Relaxed surfaces of LuRuGe (P-62m)

Miller indices refer to the conventional cell with roughly a = 7.1 Å, c = 3.6 Å. A slab's termination, or an adsorbate's site, needn't be the most stable one. Unless it was free, the lattice is the bulk crystal's, which may come from another functional.

A (11-21) slab (15 Ge, 15 Lu and 15 Ru atoms), relaxed in r2SCAN with the first 15 atoms held:
45
Lattice="7.9448 0 0 -1.5489 7.7923 0 0 0 26.5982" pbc="T T F"
Ge 3.231 3.937 11.4
Ru 4.819 5.871 11.418
Ge 7.204 2.324 12.66
Ge 0.875 7.518 12.66
Lu 5.13 0.442 12.912
Lu -0.566 5.118 12.912
Ru 4.819 3.485 13.281
Ru 2.479 5.406 13.281
Lu 1.965 2.395 13.416
Ru 0.039 0.047 13.938
Ge 4.847 5.905 13.92
Ge 4.039 1.695 15.18
Ge 0.875 4.292 15.18
Lu 6.746 2.411 15.432
Lu 1.05 7.086 15.432
Ge 5.535 3.617 7.688
Ge 2.468 6.134 7.688
Lu 4.174 1.183 7.902
Lu 0.347 4.324 7.902
Lu 5.33 6.494 8.081
Ru 7.111 1.592 8.501
Ru 0.175 7.285 8.501
Ge 1.619 1.973 8.724
Ru 3.208 3.909 8.873
Ge 5.593 0.274 10.112
Ge -0.821 5.54 10.112
Lu 5.749 3.098 10.43
Lu 1.917 6.242 10.43
Ru 3.207 1.498 10.725
Ru 0.844 3.437 10.725
Lu 0.382 0.466 10.88
Ru 6.457 5.467 15.868
Ru 4.103 7.399 15.868
Lu 3.613 4.401 15.997
Ge 0.104 0.127 16.348
Ru 1.725 2.101 16.446
Lu 4.161 1.269 17.947
Lu 0.433 4.329 17.947
Ge 5.639 3.667 18.034
Ge 2.497 6.246 18.034
Ru 7.24 1.616 18.09
Ru 0.174 7.416 18.09
Lu 5.327 6.491 18.416
Ru 3.133 3.817 18.654
Ge 1.562 1.903 19.036

A (0001) slab (9 Ge, 9 Lu and 9 Ru atoms), relaxed in r2SCAN with the first 9 atoms held:
27
Lattice="7.0911 0 0 -3.5456 6.1411 0 0 0 24.1969" pbc="T T F"
Ge 0 0 11.203
Lu 2.836 0 11.203
Lu -1.418 2.456 11.203
Lu 2.127 3.685 11.203
Ru 5.343 0 12.994
Ru 0.874 1.514 12.994
Ge 3.546 2.047 12.994
Ge 0 4.094 12.994
Ru -2.672 4.627 12.994
Ge 0 0 7.504
Lu 2.759 0 7.648
Lu -1.379 2.389 7.648
Lu 2.166 3.752 7.648
Ge 3.546 2.047 9.291
Ge 0 4.094 9.291
Ru 5.383 0 9.365
Ru 0.854 1.48 9.365
Ru -2.691 4.661 9.365
Lu 2.824 0 14.761
Lu -1.412 2.446 14.761
Lu 2.133 3.695 14.761
Ge 0 0 14.907
Ru 5.025 0 16.315
Ru 1.033 1.789 16.315
Ru -2.512 4.352 16.315
Ge 3.546 2.047 16.727
Ge 0 4.094 16.727

A (10-11) slab (24 Ge, 24 Lu and 24 Ru atoms), relaxed in r2SCAN with the first 26 atoms held:
72
Lattice="7.9448 0 0 1.6157 12.6916 0 0 0 27.6184" pbc="T T F"
Ru 6.424 6.189 11.787
Ru 3.259 12.535 11.787
Ge 7.204 3.592 12.056
Ge 4.039 9.938 12.056
Ge 3.231 1.611 12.571
Lu 1.333 5.419 12.571
Ge 8.012 7.957 12.571
Lu 6.113 11.765 12.571
Ge 4.039 5.976 13.087
Ge 8.819 12.322 13.087
Ru 5.599 1.816 13.356
Ru 2.435 8.161 13.356
Lu 0.7 1.934 13.809
Lu 5.48 8.28 13.809
Ru 3.259 3.579 14.119
Ru 8.039 9.924 14.119
Lu 6.113 4.633 14.428
Lu 2.948 10.979 14.428
Ru 3.259 0.649 14.881
Ru 8.039 6.994 14.881
Ge 0.875 4.398 15.15
Ge 5.655 10.744 15.15
Ge 4.847 2.417 15.666
Lu 2.948 6.225 15.666
Ge 1.682 8.763 15.666
Lu 7.728 12.57 15.666
Lu 5.855 0.214 7.579
Ru 7.778 1.925 8.309
Lu 7.479 9.322 8.314
Lu 2.662 2.913 8.361
Ru 4.709 8.267 8.362
Ge 5.472 2.873 8.625
Ge 2.315 9.069 8.739
Ru 1.49 11.554 8.833
Ru 4.768 5.319 8.953
Ge 1.589 0.605 9.412
Lu 4.487 10.802 9.427
Lu 7.659 4.477 9.485
Ge 6.492 7.011 9.455
Ge 2.363 5.343 9.665
Ge 7.124 11.529 9.97
Ru 3.941 1.014 10.187
Ru 8.795 7.383 10.262
Lu 6.978 1.148 10.728
Lu 3.846 7.494 10.737
Ru 1.61 2.736 10.966
Ru 6.376 9.1 10.982
Lu 4.438 3.833 11.246
Lu 1.31 10.178 11.301
Ge 0.874 0.413 16.161
Ge 5.682 6.786 16.183
Ru 7.247 2.637 16.482
Ru 4.104 8.957 16.497
Lu 2.277 2.75 16.82
Lu 7.118 9.165 16.915
Ru 4.839 4.415 17.192
Ru 1.798 10.745 17.302
Lu 4.606 11.848 17.547
Lu 7.764 5.465 17.553
Ru 4.852 1.49 17.973
Ru 1.784 7.82 18.024
Ge 2.574 5.148 18.348
Ge 7.251 11.726 18.51
Lu 7.775 0.879 18.697
Lu 4.665 6.975 18.745
Ge 6.315 3.321 18.799
Ge 3.484 9.548 18.821
Ru 0.946 3.314 19.144
Ge 7.367 7.659 19.311
Ru 5.91 9.706 19.255
Ge 3.024 2.119 19.428
Lu 8.858 9.884 19.792

A (20-21) slab (15 Ge, 15 Lu and 15 Ru atoms), relaxed in r2SCAN with the first 16 atoms held:
45
Lattice="7.0911 0 0 3.5456 9.437 0 0 0 26.1978" pbc="T T F"
Ru 5.343 6.801 11.583
Lu 5.673 3.842 12.283
Ge 7.091 1.416 12.361
Ru 7.965 5.816 12.733
Ge 7.091 8.161 12.749
Lu 9.928 8.161 12.749
Ru 4.42 1.069 12.766
Ge 3.546 5.469 13.138
Lu 2.127 3.043 13.215
Ru 1.798 0.084 13.915
Lu 5.673 6.563 14.614
Ge 7.091 4.137 14.692
Ge 3.546 1.444 15.081
Lu 6.382 1.444 15.081
Ru 4.42 3.79 15.097
Ru 7.965 8.536 15.064
Ge 3.434 5.401 7.635
Lu 9.282 7.924 7.679
Ge 6.98 2.789 8.013
Lu 2.791 2.712 8.141
Ru 8.106 5.012 8.275
Ge 6.887 9.335 8.284
Ru 0.841 0.482 8.373
Lu 5.721 6.815 8.492
Ru 5.32 4.055 9.295
Lu 5.624 1.091 9.914
Ge 3.617 8.082 10.017
Ru 7.962 2.998 10.404
Lu 2.804 5.422 10.43
Ru 7.987 7.732 10.355
Ge 7.083 5.387 10.472
Ge 3.553 2.762 10.829
Lu 2.146 0.318 10.862
Ge 3.613 8.222 15.494
Lu 9.197 5.762 15.558
Ru 1.779 2.815 16.237
Lu 2.184 0.008 17.025
Ru 4.42 6.393 17.137
Ru 4.573 1.826 17.253
Ge 6.942 6.921 17.255
Lu 6.413 4.135 17.394
Ge 3.533 4.025 17.568
Ge 6.975 1.409 17.874
Lu 9.417 8.245 17.95
Ru 8.81 5.62 18.169

A (10-12) slab (36 Ge, 36 Lu and 36 Ru atoms), relaxed in r2SCAN:
108
Lattice="12.794 0 0 0 14.1822 0 0 0 25.5582" pbc="T T F"
Ge 7.322 10.89 7.574
Lu 6.901 8.094 7.72
Ge 10.412 4.054 7.866
Ru 0.297 8.988 8.041
Ge 11.113 10.64 8.029
Lu 5.249 4.559 8.208
Lu 4.782 11.936 8.324
Ru 11.489 13.115 8.339
Ru 11.635 6.044 8.353
Ge 9.327 6.959 8.53
Lu 3.13 8.577 8.641
Ge 9.184 14.144 8.588
Lu 3.253 1.262 8.783
Ru 8.899 9.703 8.999
Ru 8.896 2.61 9.067
Ge 0.804 14.139 9.237
Ge 0.956 6.992 9.269
Lu 0.9 11.279 9.338
Ge 5.698 0.162 9.389
Lu 0.823 4.219 9.361
Ru 7.461 5.367 9.379
Ru 7.414 12.409 9.448
Ru 5.911 9.776 9.64
Ge 5.264 7.017 9.659
Ru 5.943 2.645 9.902
Lu 11.254 1.471 9.96
Lu 11.393 8.505 10.057
Ge 3.419 3.629 10.21
Ge 3.421 10.689 10.401
Lu 10.203 12.059 10.409
Lu 10.282 4.983 10.496
Ru 2.866 13.329 10.502
Ru 2.892 6.213 10.588
Ru 1.459 1.703 10.912
Lu 7.858 7.744 10.979
Ru 1.441 8.837 11.02
Lu 7.904 0.699 11.107
Ge 7.876 3.586 11.093
Ge 7.842 10.58 11.092
Ru 0.032 13.305 11.447
Ru 0.026 6.201 11.47
Ge 12.329 3.455 11.681
Lu 5.469 4.997 11.713
Ge 12.304 10.642 11.718
Lu 5.517 12.135 11.653
Lu 4.35 1.41 11.948
Lu 4.357 8.51 12.004
Ge 10.429 0.02 12.208
Ru 9.853 2.651 12.336
Ge 10.351 7.129 12.267
Ru 9.851 9.758 12.343
Ge 2.007 0.041 12.779
Lu 2.007 4.196 12.779
Ru 8.404 5.304 12.779
Ge 2.007 7.058 12.779
Lu 2.007 11.394 12.779
Ru 8.404 12.39 12.779
Ru 6.955 2.651 13.222
Ru 6.956 9.758 13.215
Ge 6.378 0.02 13.35
Ge 6.457 7.129 13.291
Lu 12.458 1.41 13.611
Lu 12.45 8.51 13.555
Lu 11.338 4.997 13.845
Ge 4.503 10.642 13.841
Ge 4.478 3.455 13.877
Lu 11.29 12.135 13.905
Ru 3.987 6.201 14.088
Ru 3.981 13.305 14.111
Lu 8.903 0.699 14.451
Ge 8.931 3.586 14.466
Ru 2.572 8.837 14.538
Ge 8.965 10.58 14.467
Ru 2.554 1.703 14.646
Lu 8.949 7.744 14.579
Ru 1.121 6.213 14.97
Lu 6.525 4.983 15.062
Lu 6.604 12.059 15.149
Ru 1.147 13.329 15.057
Ge 0.592 10.689 15.157
Ge 0.594 3.629 15.348
Lu 5.414 8.505 15.501
Lu 5.553 1.471 15.598
Ru 10.864 2.645 15.656
Ge 11.543 7.017 15.899
Ru 10.896 9.776 15.918
Ru 9.393 12.409 16.111
Ge 11.109 0.162 16.169
Lu 3.19 4.219 16.197
Ru 9.346 5.367 16.179
Lu 3.113 11.279 16.221
Ge 3.057 6.992 16.289
Ge 3.209 14.139 16.322
Ru 7.911 2.61 16.491
Ru 7.908 9.703 16.56
Lu 0.76 1.262 16.775
Lu 0.883 8.577 16.917
Ge 7.48 6.959 17.029
Ge 7.623 14.144 16.97
Ru 5.172 6.044 17.205
Lu 12.026 11.936 17.234
Ru 5.319 13.115 17.219
Lu 11.558 4.559 17.35
Ru 3.716 8.988 17.517
Ge 5.694 10.64 17.529
Ge 6.395 4.054 17.692
Lu 9.907 8.094 17.838
Ge 9.485 10.89 17.984
